Relaxed structures: Fm-3m Co2FeSi(100) on Fm-3m Al(100)

1 cell of Co2FeSi(100) on 2 of Al(100), with [01-1] along [001]; the film is strained by +0.7% and +0.7% in the plane and −0.8% along its normal. The learned potential PET-MAD placed the film on the substrate, for up to three pairs of terminations. DFT then relaxed up to 6 Å on each side of the interface, with the rest of the substrate held and the rest of the film rigid, and the same atoms of each slab alone.

The interface (12 Al, 10 Co, 5 Fe and 5 Si atoms), relaxed in r2SCAN+rVV10:
32
Lattice="2.8127 2.8127 0 -2.8127 2.8127 0 0 0 38.4" pbc="T T F"
Al -1.409 4.216 7.197
Al 1.404 4.216 7.197
Al -0.002 2.811 9.226
Al 2.81 2.811 9.226
Al 1.406 1.406 11.24
Al 1.406 4.219 11.24
Al 0.001 0.003 13.292
Al 0.001 2.815 13.293
Al -1.404 1.412 15.358
Al 1.408 1.412 15.358
Al 0.004 0.01 17.414
Al 0.004 2.823 17.387
Co -1.402 1.417 18.889
Co 1.411 1.417 18.889
Fe 0.004 0.011 20.216
Si 0.004 2.824 20.213
Co -1.402 1.418 21.617
Co 1.411 1.418 21.617
Si 0.004 0.012 22.979
Fe 0.005 2.825 22.986
Co -1.402 1.418 24.374
Co 1.411 1.418 24.374
Fe 0.005 0.012 25.76
Si 0.005 2.825 25.76
Co -1.402 1.418 27.147
Co 1.411 1.418 27.147
Si 0.005 0.012 28.533
Fe 0.005 2.825 28.533
Co -1.402 1.418 29.919
Co 1.411 1.418 29.919
Fe 0.005 0.012 31.306
Si 0.005 2.825 31.306

The strained slab of Fm-3m Co2FeSi(100) alone (10 Co, 5 Fe and 5 Si atoms), relaxed in r2SCAN+rVV10:
20
Lattice="2.8127 2.8127 0 -2.8127 2.8127 0 0 0 25.6" pbc="T T F"
Co -1.399 1.428 6.668
Co 1.414 1.427 6.668
Fe 0.007 0.021 7.898
Si 0.008 2.834 7.882
Co -1.398 1.428 9.373
Co 1.414 1.427 9.373
Si 0.007 0.021 10.69
Fe 0.008 2.834 10.697
Co -1.398 1.428 12.107
Co 1.414 1.428 12.107
Fe 0.008 0.021 13.493
Si 0.008 2.834 13.493
Co -1.398 1.428 14.88
Co 1.414 1.428 14.88
Si 0.008 0.021 16.266
Fe 0.008 2.834 16.266
Co -1.398 1.428 17.652
Co 1.414 1.428 17.652
Fe 0.008 0.021 19.038
Si 0.008 2.834 19.038

The interface (12 Al, 10 Co, 5 Fe and 5 Si atoms), relaxed in r2SCAN+rVV10:
32
Lattice="2.8127 2.8127 0 -2.8127 2.8127 0 0 0 38.4" pbc="T T F"
Al -1.409 4.216 7.047
Al 1.404 4.216 7.047
Al -0.002 2.811 9.077
Al 2.81 2.811 9.077
Al 1.406 1.406 11.091
Al 1.406 4.219 11.091
Al 0.001 2.811 13.133
Al 0.001 5.624 13.133
Al -1.404 4.216 15.18
Al 1.409 4.216 15.186
Al -2.809 2.809 17.215
Al 0.004 2.809 17.215
Fe -1.402 1.403 18.872
Si -1.403 4.214 19.097
Co 0.004 2.808 20.4
Co 0.003 5.62 20.4
Si -1.402 1.402 21.752
Fe -1.403 4.214 21.771
Co 0.004 2.808 23.15
Co 0.003 5.62 23.15
Si -1.403 4.214 24.529
Fe 1.41 4.214 24.529
Co 0.004 2.808 25.915
Co 0.004 5.62 25.915
Fe -1.403 4.214 27.301
Si 1.41 4.214 27.301
Co 0.004 2.808 28.688
Co 0.004 5.62 28.688
Si -1.403 4.214 30.074
Fe 1.41 4.214 30.074
Co 0.004 2.808 31.46
Co 0.004 5.62 31.46

The strained slab of Fm-3m Co2FeSi(100) alone (10 Co, 5 Fe and 5 Si atoms), relaxed in r2SCAN+rVV10:
20
Lattice="2.8127 2.8127 0 -2.8127 2.8127 0 0 0 25.6" pbc="T T F"
Fe -1.399 1.398 6.533
Si -1.398 4.211 6.575
Co -2.805 2.805 7.943
Co 0.008 2.805 7.943
Si -1.399 1.399 9.339
Fe -1.399 4.211 9.323
Co -2.805 2.805 10.725
Co 0.008 2.805 10.725
Fe -1.399 1.399 12.107
Si -1.399 4.211 12.107
Co -2.805 2.805 13.493
Co 0.008 2.805 13.493
Si -1.399 1.399 14.88
Fe -1.399 4.211 14.88
Co -2.805 2.805 16.266
Co 0.008 2.805 16.266
Fe -1.399 1.399 17.652
Si -1.399 4.211 17.652
Co -2.805 2.805 19.038
Co 0.008 2.805 19.038
